Relaxed point defects in Pd8Cu2In (C2/m)

Each is one defect in a periodic cell, named by the atoms that it adds and removes. Nearby atoms may have rearranged, and its site needn't be the most stable one. Unless it was free, the lattice is the bulk crystal's, which may come from another functional.

One interstitial F atom (Cu12FIn6Pd48), relaxed in r2SCAN with the lattice free:
67
Lattice="-5.1654 -5.9167 -5.9677 5.1655 -5.9033 5.9543 -13.9637 0 0.0426" pbc="T T T"
Pd -7.866 -5.896 -5.469
Pd -10.486 -5.886 -4.746
Pd -13.279 -5.911 -4.333
Cu -15.862 -6.254 -4.028
Cu -8.994 -7.891 -3.787
Cu -8.967 -3.928 -3.824
Pd -11.605 -7.886 -3.217
Pd -4.729 -5.921 -3.244
Pd -11.535 -3.915 -3.187
F -16.208 -4.734 -2.915
Pd -7.525 -5.923 -2.775
Pd -14.432 -7.916 -2.746
Pd -14.196 -3.83 -2.713
Cu -3.143 -7.88 -2.195
Cu -10.13 -5.933 -2.156
Cu -3.467 -3.715 -1.888
Pd -12.781 -9.847 -1.659
Pd -5.799 -7.879 -1.637
Pd -12.764 -5.927 -1.631
Pd -5.936 -3.922 -1.611
Pd -12.722 -1.917 -1.614
Pd -1.636 -9.843 -1.221
Pd -8.61 -7.873 -1.186
Pd -8.669 -3.955 -1.225
Pd -1.622 -1.97 -1.21
Pd -1.552 -5.994 -1.073
Pd -4.257 -9.844 -0.517
Pd -11.233 -7.872 -0.512
Pd -4.249 -5.902 -0.528
Pd -11.279 -3.962 -0.494
Pd -4.302 -1.898 -0.432
In -6.972 -9.832 0.02
In -13.951 -7.89 0.028
In -6.976 -5.9 -0.024
In -0.02 -3.95 -0.004
In -7 -1.953 0.012
Pd -9.694 -2.034 0.441
Pd -9.685 -9.818 0.512
Pd -2.727 -7.888 0.509
Pd -9.706 -5.899 0.503
Pd -2.713 -3.932 0.558
Pd -12.394 -9.805 1.113
Pd -5.328 -7.855 1.173
Pd -12.331 -5.904 1.215
Pd -5.339 -3.931 1.175
Pd -12.387 -2.012 1.174
Pd -1.182 -9.836 1.624
Pd -8.11 -7.817 1.606
Pd -8.142 -3.947 1.613
Pd -1.183 -1.969 1.622
Pd -1.174 -5.904 1.666
Cu -10.797 -7.832 2.158
Cu -3.824 -5.883 2.159
Cu -10.812 -3.928 2.173
Pd 0.485 -7.842 2.745
Pd -6.444 -5.879 2.73
Pd 0.526 -3.941 2.76
Pd -2.359 -7.856 3.205
Pd -9.319 -5.896 3.213
Pd -2.322 -3.923 3.237
Cu -4.946 -7.831 3.775
Cu 2.016 -5.907 3.791
Cu -4.951 -3.923 3.801
Pd -0.657 -5.885 4.348
Pd -3.45 -5.883 4.785
Pd -6.07 -5.87 5.423
In -8.796 -5.897 5.964
